Relaxed structures: F-43m InAs(100) on P4mm BaTiO3(100)

4 cells of InAs(100) on 5 of BaTiO3(100), with [01-1] along [02-1]; the film is strained by +4.9% and +3.3% in the plane and −5.0% along its normal. The learned potential PET-MAD placed the film on the substrate, for up to three pairs of terminations. DFT then relaxed up to 6 Å on each side of the interface, with the rest of the substrate held and the rest of the film rigid, and the same atoms of each slab alone.

The strained slab of F-43m InAs(100) alone (32 As and 32 In atoms), relaxed in r2SCAN+rVV10:
64
Lattice="-7.9523 4.0379 0 -3.9762 -8.0758 0 0 0 33.6" pbc="T T F"
In -8.972 -1.079 6.424
In -3.008 0.94 6.425
As -5.875 -4.897 6.521
As -10.081 -3.318 6.521
As -4.117 -1.299 6.521
As -7.863 1.16 6.52
In -4.002 -6.127 8.093
In -7.978 -4.108 8.083
In -2.014 -2.089 8.083
In -5.99 -0.07 8.093
As -3.006 -4.107 9.556
As -6.983 -2.092 9.556
As -1.019 -0.073 9.556
As -4.994 1.95 9.556
In -4.994 -3.099 11.012
In -8.97 -1.08 11.012
In -3.006 0.939 11.012
In -6.982 2.958 11.012
As -5.988 -5.117 12.449
As -9.964 -3.098 12.449
As -4 -1.079 12.449
As -7.976 0.94 12.449
In -4 -6.127 13.904
In -7.976 -4.108 13.904
In -2.012 -2.089 13.904
In -5.988 -0.07 13.904
As -3.006 -4.107 15.342
As -6.982 -2.088 15.342
As -1.018 -0.069 15.342
As -4.994 1.95 15.342
In -4.994 -3.099 16.797
In -8.97 -1.08 16.797
In -3.006 0.939 16.797
In -6.982 2.958 16.797
As -5.988 -5.117 18.234
As -9.964 -3.098 18.234
As -4 -1.079 18.234
As -7.976 0.94 18.234
In -4 -6.127 19.689
In -7.976 -4.108 19.689
In -2.012 -2.089 19.689
In -5.988 -0.07 19.689
As -3.006 -4.107 21.127
As -6.982 -2.088 21.127
As -1.018 -0.069 21.127
As -4.994 1.95 21.127
In -4.994 -3.099 22.582
In -8.97 -1.08 22.582
In -3.006 0.939 22.582
In -6.982 2.958 22.582
As -5.984 -5.116 24.009
As -9.967 -3.1 24.009
As -4.002 -1.081 24.009
As -7.972 0.941 24.009
In -3.999 -6.128 25.486
In -7.974 -4.104 25.477
In -2.01 -2.085 25.477
In -5.987 -0.071 25.486
As -2.756 -4.223 27.002
As -7.217 -1.973 27.005
As -1.253 0.046 27.005
As -4.744 1.833 27.002
In -4.989 -3.106 27.086
In -6.978 2.951 27.086

The interface (32 As, 25 Ba, 32 In, 75 O and 25 Ti atoms), relaxed in r2SCAN+rVV10:
189
Lattice="-7.9523 4.0379 0 -3.9762 -8.0758 0 0 0 56" pbc="T T F"
O -3.88 -6.147 7.2
O -9.894 -4.188 7.222
O -5.917 -4.189 7.222
O -7.856 -2.109 7.2
O -3.88 -2.109 7.2
O -9.893 -0.151 7.222
O -5.917 -0.151 7.222
O -1.941 -0.151 7.222
O -7.856 1.929 7.2
O -3.88 1.929 7.2
Ti -6.04 -5.98 7.333
Ti -10.016 -1.942 7.333
Ti -6.04 -1.942 7.333
Ti -2.064 -1.942 7.333
Ti -6.04 2.096 7.333
Ba -7.971 -4.029 9.133
Ba -3.995 -4.029 9.133
Ba -7.971 0.009 9.133
Ba -3.995 0.009 9.133
Ba -0.019 0.009 9.133
O -5.942 -6.109 9.213
O -9.918 -2.072 9.213
O -5.942 -2.072 9.213
O -1.966 -2.072 9.213
O -5.942 1.966 9.213
O -3.928 -6.114 11.2
Ti -6.033 -5.975 11.218
O -9.921 -4.141 11.203
O -5.945 -4.141 11.203
O -7.904 -2.076 11.2
O -3.928 -2.076 11.2
Ti -10.009 -1.937 11.218
Ti -6.033 -1.937 11.218
Ti -2.057 -1.937 11.218
O -9.921 -0.103 11.203
O -5.945 -0.103 11.203
O -1.969 -0.103 11.203
O -7.904 1.962 11.2
O -3.928 1.962 11.2
Ti -6.033 2.101 11.218
Ba -3.976 -8.063 13.186
O -5.964 -6.101 13.186
Ba -7.952 -4.025 13.186
Ba -3.976 -4.025 13.186
O -9.94 -2.064 13.186
O -5.964 -2.063 13.186
O -1.988 -2.063 13.186
Ba -7.952 0.013 13.186
Ba -3.976 0.013 13.186
O -5.964 1.974 13.186
O -3.976 -6.101 15.174
Ti -5.964 -5.989 15.174
O -9.94 -4.123 15.174
O -5.964 -4.123 15.174
O -7.952 -2.064 15.174
O -3.976 -2.063 15.174
Ti -9.94 -1.951 15.174
Ti -5.964 -1.951 15.174
Ti -1.988 -1.951 15.174
O -9.94 -0.085 15.174
O -5.964 -0.085 15.174
O -1.988 -0.085 15.174
O -7.952 1.974 15.174
O -3.976 1.974 15.174
Ti -5.964 2.087 15.174
Ba -3.976 -8.063 17.162
O -5.964 -6.101 17.162
Ba -7.952 -4.025 17.162
Ba -3.976 -4.025 17.162
O -9.94 -2.064 17.162
O -5.964 -2.063 17.162
O -1.988 -2.063 17.162
Ba -7.952 0.013 17.162
Ba -3.976 0.013 17.162
O -5.964 1.974 17.162
O -3.976 -6.101 19.15
Ti -5.964 -5.989 19.15
O -9.94 -4.123 19.15
O -5.964 -4.123 19.15
O -7.952 -2.064 19.15
O -3.976 -2.063 19.15
Ti -9.94 -1.951 19.15
Ti -5.964 -1.951 19.15
Ti -1.988 -1.951 19.15
O -9.94 -0.085 19.15
O -5.964 -0.085 19.15
O -1.988 -0.085 19.15
O -7.952 1.974 19.15
O -3.976 1.974 19.15
Ti -5.964 2.087 19.15
Ba -7.979 -4 21.126
Ba -3.95 -4.001 21.128
O -9.97 -2.069 21.109
O -5.962 -2.089 21.11
O -1.986 -2.043 21.114
Ba -7.956 0.013 21.123
Ba -4.002 -0.019 21.126
O -5.935 1.973 21.109
Ba -7.928 4.015 21.129
O -5.964 -6.094 21.179
Ti -5.968 -6.029 23.024
O -7.962 -2.062 23.132
O -3.97 -2.05 23.146
O -9.942 -0.062 23.138
O -5.972 -0.072 23.131
O -7.938 1.987 23.137
O -4.024 -6.113 23.213
O -5.966 -4.157 23.218
O -9.931 -4.111 23.151
Ti -9.947 -1.962 23.192
Ti -5.977 -1.955 23.188
Ti -1.995 -1.967 23.2
O -1.98 -0.028 23.223
O -3.919 1.964 23.214
Ti -5.968 2.066 23.193
O -9.954 -2.064 25.026
O -1.96 -2.089 25.037
O -5.989 -2.047 25.032
O -5.949 1.955 25.029
Ba -7.972 -3.981 25.091
Ba -3.976 -4.008 25.092
Ba -7.956 0.014 25.073
Ba -3.999 -0.022 25.102
Ba -7.92 3.996 25.105
O -5.957 -6.092 25.57
In -5.984 -6.065 27.625
As -4.917 -3.841 28.444
As -9.074 -2.224 28.457
As -3.105 -0.194 28.454
As -6.9 2.234 28.462
In -7.99 0.006 28.862
In -3.12 -5.097 29.98
In -6.975 -3.1 29.994
In -1.045 -0.931 30
In -4.902 1.066 29.983
As -2.018 -3.047 31.415
As -6.003 -0.987 31.415
As -4.02 -7.067 31.508
As -7.975 -5.038 31.506
In -5.998 -6.054 32.928
In -9.974 -4.035 32.928
In -4.01 -2.016 32.928
In -7.986 0.003 32.928
As -5.004 -4.034 34.366
As -8.98 -2.015 34.366
As -3.016 0.004 34.366
As -6.992 2.023 34.366
In -3.016 -5.044 35.821
In -6.992 -3.025 35.821
In -1.028 -1.006 35.821
In -5.004 1.013 35.821
As -4.01 -7.062 37.258
As -7.986 -5.043 37.258
As -2.022 -3.025 37.258
As -5.998 -1.006 37.258
In -5.998 -6.054 38.713
In -9.974 -4.035 38.713
In -4.01 -2.016 38.713
In -7.986 0.003 38.713
As -5.004 -4.034 40.151
As -8.98 -2.015 40.151
As -3.016 0.004 40.151
As -6.992 2.023 40.151
In -3.016 -5.044 41.606
In -6.992 -3.025 41.606
In -1.028 -1.006 41.606
In -5.004 1.013 41.606
As -4.01 -7.062 43.043
As -7.986 -5.043 43.043
As -2.022 -3.025 43.043
As -5.998 -1.006 43.043
In -5.998 -6.054 44.498
In -9.974 -4.035 44.498
In -4.01 -2.016 44.498
In -7.986 0.003 44.498
As -5 -4.033 45.926
As -8.982 -2.017 45.926
As -3.018 0.002 45.926
As -6.988 2.024 45.926
In -3.015 -5.045 47.403
In -6.99 -3.021 47.393
In -1.026 -1.002 47.393
In -5.003 1.011 47.403
As -4.245 -6.947 48.922
As -7.736 -5.159 48.918
As -1.772 -3.14 48.918
As -6.233 -0.89 48.922
In -9.97 -4.042 49.003
In -4.005 -2.023 49.003

The interface (32 As, 25 Ba, 32 In, 75 O and 25 Ti atoms), relaxed in r2SCAN+rVV10:
189
Lattice="-7.9523 4.0379 0 -3.9762 -8.0758 0 0 0 56" pbc="T T F"
Ba -3.967 -8.055 6.823
O -5.971 -6.108 6.778
Ba -7.943 -4.018 6.823
Ba -3.967 -4.018 6.823
O -9.947 -2.07 6.778
O -5.971 -2.07 6.778
O -1.995 -2.07 6.778
Ba -7.943 0.02 6.823
Ba -3.966 0.02 6.823
O -5.971 1.968 6.778
O -3.985 -6.096 8.688
Ti -5.949 -6.001 8.671
O -9.943 -4.107 8.681
O -5.966 -4.107 8.681
O -7.961 -2.058 8.688
O -3.985 -2.058 8.688
Ti -9.925 -1.964 8.671
Ti -5.949 -1.964 8.671
Ti -1.972 -1.964 8.671
O -9.943 -0.069 8.681
O -5.966 -0.069 8.681
O -1.99 -0.069 8.681
O -7.961 1.98 8.688
O -3.985 1.98 8.688
Ti -5.949 2.074 8.671
Ba -3.973 -8.062 10.728
O -5.966 -6.103 10.718
Ba -7.949 -4.024 10.728
Ba -3.973 -4.024 10.728
O -9.943 -2.065 10.718
O -5.966 -2.065 10.718
O -1.99 -2.065 10.718
Ba -7.949 0.014 10.728
Ba -3.973 0.014 10.728
O -5.966 1.973 10.718
O -3.976 -6.101 12.688
Ti -5.964 -5.989 12.688
O -9.94 -4.123 12.688
O -5.964 -4.123 12.688
O -7.952 -2.064 12.688
O -3.976 -2.063 12.688
Ti -9.94 -1.951 12.688
Ti -5.964 -1.951 12.688
Ti -1.988 -1.951 12.688
O -9.94 -0.085 12.688
O -5.964 -0.085 12.688
O -1.988 -0.085 12.688
O -7.952 1.974 12.688
O -3.976 1.974 12.688
Ti -5.964 2.087 12.688
Ba -3.976 -8.063 14.676
O -5.964 -6.101 14.676
Ba -7.952 -4.025 14.676
Ba -3.976 -4.025 14.676
O -9.94 -2.064 14.676
O -5.964 -2.063 14.676
O -1.988 -2.063 14.676
Ba -7.952 0.013 14.676
Ba -3.976 0.013 14.676
O -5.964 1.974 14.676
O -3.976 -6.101 16.665
Ti -5.964 -5.989 16.665
O -9.94 -4.123 16.665
O -5.964 -4.123 16.665
O -7.952 -2.064 16.665
O -3.976 -2.063 16.665
Ti -9.94 -1.951 16.665
Ti -5.964 -1.951 16.665
Ti -1.988 -1.951 16.665
O -9.94 -0.085 16.665
O -5.964 -0.085 16.665
O -1.988 -0.085 16.665
O -7.952 1.974 16.665
O -3.976 1.974 16.665
Ti -5.964 2.087 16.665
Ba -3.976 -8.063 18.653
O -5.964 -6.101 18.653
Ba -7.952 -4.025 18.653
Ba -3.976 -4.025 18.653
O -9.94 -2.064 18.653
O -5.964 -2.063 18.653
O -1.988 -2.063 18.653
Ba -7.952 0.013 18.653
Ba -3.976 0.013 18.653
O -5.964 1.974 18.653
Ti -5.929 -5.995 20.618
O -9.946 -4.127 20.641
O -7.969 -2.08 20.631
Ti -9.906 -1.958 20.605
Ti -5.936 -1.935 20.594
Ti -1.942 -1.933 20.637
O -9.941 -0.101 20.643
O -5.974 -0.098 20.646
O -1.999 -0.077 20.63
O -7.991 1.971 20.644
Ti -5.925 2.093 20.649
O -3.976 -6.111 20.651
O -5.969 -4.147 20.66
O -4.021 -2.066 20.651
O -3.988 1.97 20.66
Ba -3.927 -4.023 22.618
O -2.027 -1.996 22.63
O -6.022 1.983 22.6
O -5.946 -6.149 22.658
Ba -7.935 -4.065 22.665
O -9.889 -2.068 22.659
O -6.04 -2.039 22.66
Ba -7.985 -0.031 22.663
Ba -3.942 0.012 22.669
Ba -7.926 4.016 22.651
Ti -5.773 -5.935 24.541
O -5.884 -4.075 24.524
O -2.076 -4.063 24.474
Ti -9.912 -2.212 24.548
Ti -5.853 -2.011 24.511
O -8.008 1.98 24.527
O -4.05 1.998 24.502
O -3.969 -6.102 24.641
O -9.955 -4.011 24.568
O -4.073 -1.98 24.596
Ti -1.876 -1.947 24.588
O -6.011 -0.008 24.633
Ti -6.02 1.845 24.573
O -7.999 -2.042 24.892
O -1.998 -0.086 24.929
As -7.735 -5.66 26.342
As -2.162 -3.903 26.332
In -4.704 -3.453 27.124
In -7.506 -2.024 27.133
In -2.581 0.268 27.203
In -6.363 2.516 27.326
As -5.225 -5.737 28.565
As -7.165 0.295 28.628
As -9.154 -3.555 28.671
As -3.262 -1.717 28.746
In -7.154 -4.657 30.106
In -11.166 -2.55 30.106
In -9.1 1.388 30.116
In -5.193 -0.553 30.165
As -6.162 -2.607 31.578
As -10.138 -0.588 31.578
As -4.174 1.431 31.578
As -8.15 3.45 31.578
In -4.173 -3.617 33.032
In -8.149 -1.598 33.032
In -2.185 0.421 33.032
In -6.161 2.44 33.032
As -5.168 -5.636 34.47
As -9.144 -3.617 34.47
As -3.18 -1.598 34.47
As -7.156 0.421 34.47
In -7.155 -4.627 35.925
In -11.131 -2.608 35.925
In -5.167 -0.589 35.925
In -9.143 1.43 35.925
As -6.162 -2.607 37.363
As -10.138 -0.588 37.363
As -4.174 1.431 37.363
As -8.15 3.45 37.363
In -4.173 -3.617 38.817
In -8.149 -1.598 38.817
In -2.185 0.421 38.817
In -6.161 2.44 38.817
As -5.168 -5.636 40.255
As -9.144 -3.617 40.255
As -3.18 -1.598 40.255
As -7.156 0.421 40.255
In -7.155 -4.627 41.71
In -11.131 -2.608 41.71
In -5.167 -0.589 41.71
In -9.143 1.43 41.71
As -6.162 -2.607 43.148
As -10.138 -0.588 43.148
As -4.174 1.431 43.148
As -8.15 3.45 43.148
In -4.147 -3.631 44.586
In -8.175 -1.58 44.588
In -2.21 0.439 44.588
In -6.135 2.426 44.586
As -9.146 -3.614 46.049
As -3.182 -1.595 46.049
As -5.17 -5.632 46.062
As -7.158 0.425 46.062
In -6.905 -4.114 47.41
In -11.383 -3.106 47.403
In -5.419 -1.087 47.403
In -8.893 1.943 47.41
As -6.163 -2.594 49.295
As -8.151 3.463 49.295

The strained slab of F-43m InAs(100) alone (32 As and 32 In atoms), relaxed in r2SCAN+rVV10:
64
Lattice="-7.9523 4.0379 0 -3.9762 -8.0758 0 0 0 38.4" pbc="T T F"
As -6.09 -2.109 7.319
As -4.138 1.436 7.547
In -6.691 -4.48 7.833
In -7.737 -1.672 9.158
In -5.796 2.284 9.342
In -2.752 0.424 9.594
As -5.265 -5.588 10.239
As -3.486 -1.932 10.278
As -9.248 -3.472 10.509
As -7.327 0.529 10.582
In -3.395 -6.536 11.908
In -7.175 -4.62 11.884
In -1.495 -2.455 11.918
In -5.19 -0.609 11.886
As -2.287 -4.585 13.349
As -6.264 -2.566 13.349
As -0.299 -0.547 13.349
As -4.276 1.472 13.349
In -4.275 -3.576 14.804
In -8.251 -1.557 14.804
In -2.287 0.462 14.804
In -6.263 2.481 14.804
As -5.269 -5.595 16.242
As -9.246 -3.576 16.242
As -3.282 -1.557 16.242
As -7.258 0.462 16.242
In -3.281 -6.605 17.696
In -7.257 -4.586 17.696
In -1.293 -2.567 17.696
In -5.269 -0.548 17.696
As -2.287 -4.585 19.134
As -6.264 -2.566 19.134
As -0.299 -0.547 19.134
As -4.276 1.472 19.134
In -4.275 -3.576 20.589
In -8.251 -1.557 20.589
In -2.287 0.462 20.589
In -6.263 2.481 20.589
As -5.269 -5.595 22.027
As -9.246 -3.576 22.027
As -3.282 -1.557 22.027
As -7.258 0.462 22.027
In -3.281 -6.605 23.481
In -7.257 -4.586 23.481
In -1.293 -2.567 23.481
In -5.269 -0.548 23.481
As -2.287 -4.585 24.919
As -6.264 -2.566 24.919
As -0.299 -0.547 24.919
As -4.276 1.472 24.919
In -4.249 -3.59 26.358
In -8.277 -1.539 26.359
In -2.312 0.48 26.359
In -6.237 2.467 26.358
As -5.272 -5.591 27.834
As -9.248 -3.573 27.82
As -3.283 -1.554 27.82
As -7.26 0.466 27.834
In -3.533 -7.103 29.175
In -7.007 -4.073 29.182
In -1.043 -2.054 29.182
In -5.521 -1.046 29.175
As -6.265 -2.553 31.066
As -0.301 -0.534 31.066
